Relaxed surfaces of Ba8O6Sn (Cmcm)

Miller indices refer to the conventional cell with roughly a = 5.6 Å, b = 101.3 Å, c = 5.6 Å. A slab's termination, or an adsorbate's site, needn't be the most stable one. Unless it was free, the lattice is the bulk crystal's, which may come from another functional.

A (010) slab (32 Ba, 24 O and 4 Sn atoms), relaxed in RPBE:
60
Lattice="5.6099 0 0 0 5.6096 0 0 0 65.2154" pbc="T T F"
Ba 1.402 0 8.631
Sn 4.207 2.805 9.207
O 1.402 0 11.479
Ba 4.207 0 11.462
Ba 1.402 2.805 11.462
Ba 1.402 0 14.237
Sn 4.207 2.805 14.564
O 1.402 0 17.029
Ba 4.207 0 16.993
Ba 1.402 2.805 16.993
O 4.207 0 19.745
O 1.402 2.805 19.748
Ba 1.402 0 19.83
Ba 4.207 2.805 19.989
O 4.207 2.805 22.573
O 1.402 0 22.694
Ba 4.207 0 22.745
Ba 1.402 2.805 22.745
O 4.207 0 25.472
O 1.402 2.805 25.479
Ba 1.402 0 25.555
Ba 4.207 2.805 25.589
O 4.207 2.805 28.313
O 1.402 0 28.358
Ba 4.207 0 28.393
Ba 1.402 2.805 28.391
Ba 1.402 0 31.199
O 4.207 0 31.173
O 1.402 2.805 31.19
Ba 4.207 2.805 31.207
O 1.402 0 34.042
Ba 4.207 0 34.017
Ba 1.402 2.805 34.008
O 4.207 2.805 34.025
Ba 1.402 0 36.823
Ba 4.207 2.805 36.824
O 4.207 0 36.857
O 1.402 2.805 36.903
Ba 1.402 2.805 39.627
O 1.402 0 39.743
Ba 4.207 0 39.66
O 4.207 2.805 39.737
Ba 1.402 0 42.47
O 4.207 0 42.522
Ba 4.207 2.805 42.471
O 1.402 2.805 42.642
Ba 1.402 2.805 45.227
Ba 4.207 0 45.386
O 1.402 0 45.471
O 4.207 2.805 45.468
Ba 1.402 0 48.222
O 4.207 0 48.186
Ba 4.207 2.805 48.222
Sn 1.402 2.805 50.652
Ba 4.207 0 50.978
O 4.207 0 53.736
Ba 1.402 0 53.753
Ba 4.207 2.805 53.754
Sn 1.402 2.805 56.009
Ba 4.207 0 56.584

A (010) slab with C added as an adsorbate (32 Ba, 1 C, 24 O and 4 Sn atoms), relaxed in RPBE with the first 56 atoms held:
61
Lattice="0 5.6096 0 -5.6099 0 0 0 0 65.2154" pbc="T T F"
Ba -4.207 0 7.381
Sn -1.402 2.805 7.957
O -4.207 0 10.229
Ba -1.402 0 10.212
Ba -4.207 2.805 10.212
Ba -4.207 0 12.987
Sn -1.402 2.805 13.314
Ba -1.402 0 15.743
Ba -4.207 2.805 15.743
O -4.207 0 15.779
O -1.402 0 18.495
O -4.207 2.805 18.498
Ba -4.207 0 18.58
Ba -1.402 2.805 18.739
O -1.402 2.805 21.323
O -4.207 0 21.444
Ba -1.402 0 21.495
Ba -4.207 2.805 21.495
O -1.402 0 24.222
O -4.207 2.805 24.229
Ba -4.207 0 24.305
Ba -1.402 2.805 24.339
O -4.207 0 27.108
Ba -1.402 0 27.143
Ba -4.207 2.805 27.141
O -1.402 2.805 27.063
Ba -4.207 0 29.949
O -1.402 0 29.923
O -4.207 2.805 29.94
Ba -1.402 2.805 29.957
O -4.207 0 32.792
Ba -1.402 0 32.767
Ba -4.207 2.805 32.758
O -1.402 2.805 32.775
Ba -4.207 0 35.573
O -1.402 0 35.607
Ba -1.402 2.805 35.574
O -4.207 2.805 35.653
Ba -1.402 0 38.41
Ba -4.207 2.805 38.377
O -4.207 0 38.493
O -1.402 2.805 38.487
Ba -4.207 0 41.22
Ba -1.402 2.805 41.221
O -1.402 0 41.272
O -4.207 2.805 41.392
Ba -4.207 2.805 43.977
Ba -1.402 0 44.136
O -4.207 0 44.221
O -1.402 2.805 44.218
O -1.402 0 46.936
Ba -4.207 0 46.972
Ba -1.402 2.805 46.972
Sn -4.207 2.805 49.402
Ba -1.402 0 49.728
O -1.402 0 52.486
Ba -4.207 5.607 52.341
Ba -1.402 2.874 52.672
C -4.207 2.127 53.912
Ba -1.402 0.527 55.24
Sn -4.207 3.533 55.467

A (010) slab with C added as an adsorbate (32 Ba, 1 C, 24 O and 4 Sn atoms), relaxed in RPBE with the first 56 atoms held:
61
Lattice="0 5.6096 0 -5.6099 0 0 0 0 65.2154" pbc="T T F"
Ba -4.207 0 7.381
Sn -1.402 2.805 7.957
O -4.207 0 10.229
Ba -1.402 0 10.212
Ba -4.207 2.805 10.212
Ba -4.207 0 12.987
Sn -1.402 2.805 13.314
Ba -1.402 0 15.743
Ba -4.207 2.805 15.743
O -4.207 0 15.779
O -1.402 0 18.495
O -4.207 2.805 18.498
Ba -4.207 0 18.58
Ba -1.402 2.805 18.739
O -1.402 2.805 21.323
O -4.207 0 21.444
Ba -1.402 0 21.495
Ba -4.207 2.805 21.495
O -1.402 0 24.222
O -4.207 2.805 24.229
Ba -4.207 0 24.305
Ba -1.402 2.805 24.339
O -4.207 0 27.108
Ba -1.402 0 27.143
Ba -4.207 2.805 27.141
O -1.402 2.805 27.063
Ba -4.207 0 29.949
O -1.402 0 29.923
O -4.207 2.805 29.94
Ba -1.402 2.805 29.957
O -4.207 0 32.792
Ba -1.402 0 32.767
Ba -4.207 2.805 32.758
O -1.402 2.805 32.775
Ba -4.207 0 35.573
O -1.402 0 35.607
Ba -1.402 2.805 35.574
O -4.207 2.805 35.653
Ba -1.402 0 38.41
Ba -4.207 2.805 38.377
O -4.207 0 38.493
O -1.402 2.805 38.487
Ba -4.207 0 41.22
Ba -1.402 2.805 41.221
O -1.402 0 41.272
O -4.207 2.805 41.392
Ba -4.207 2.805 43.977
Ba -1.402 0 44.136
O -4.207 0 44.221
O -1.402 2.805 44.218
O -1.402 0 46.936
Ba -4.207 0 46.972
Ba -1.402 2.805 46.972
Sn -4.207 2.805 49.402
Ba -1.402 0 49.728
O -1.402 0 52.486
Ba -4.136 0.074 52.476
Ba -1.311 2.867 52.498
C -4.843 2.127 54.188
Ba -1.039 0.369 55.337
Sn -3.68 3.344 55.423

A (010) slab (32 Ba, 24 O and 4 Sn atoms), relaxed in RPBE with the first 56 atoms held:
60
Lattice="0 5.6096 0 -5.6099 0 0 0 0 65.2154" pbc="T T F"
Ba -4.207 0 7.381
Sn -1.402 2.805 7.957
O -4.207 0 10.229
Ba -1.402 0 10.212
Ba -4.207 2.805 10.212
Ba -4.207 0 12.987
Sn -1.402 2.805 13.314
Ba -1.402 0 15.743
Ba -4.207 2.805 15.743
O -4.207 0 15.779
O -1.402 0 18.495
O -4.207 2.805 18.498
Ba -4.207 0 18.58
Ba -1.402 2.805 18.739
O -1.402 2.805 21.323
O -4.207 0 21.444
Ba -1.402 0 21.495
Ba -4.207 2.805 21.495
O -1.402 0 24.222
O -4.207 2.805 24.229
Ba -4.207 0 24.305
Ba -1.402 2.805 24.339
O -4.207 0 27.108
Ba -1.402 0 27.143
Ba -4.207 2.805 27.141
O -1.402 2.805 27.063
Ba -4.207 0 29.949
O -1.402 0 29.923
O -4.207 2.805 29.94
Ba -1.402 2.805 29.957
O -4.207 0 32.792
Ba -1.402 0 32.767
Ba -4.207 2.805 32.758
O -1.402 2.805 32.775
Ba -4.207 0 35.573
O -1.402 0 35.607
Ba -1.402 2.805 35.574
O -4.207 2.805 35.653
Ba -1.402 0 38.41
Ba -4.207 2.805 38.377
O -4.207 0 38.493
O -1.402 2.805 38.487
Ba -4.207 0 41.22
Ba -1.402 2.805 41.221
O -1.402 0 41.272
O -4.207 2.805 41.392
Ba -4.207 2.805 43.977
Ba -1.402 0 44.136
O -4.207 0 44.221
O -1.402 2.805 44.218
O -1.402 0 46.936
Ba -4.207 0 46.972
Ba -1.402 2.805 46.972
Sn -4.207 2.805 49.402
Ba -1.402 0 49.728
O -1.402 0 52.486
Ba -4.207 0.012 52.502
Ba -1.402 2.809 52.51
Sn -4.207 2.799 54.756
Ba -1.402 5.602 55.333
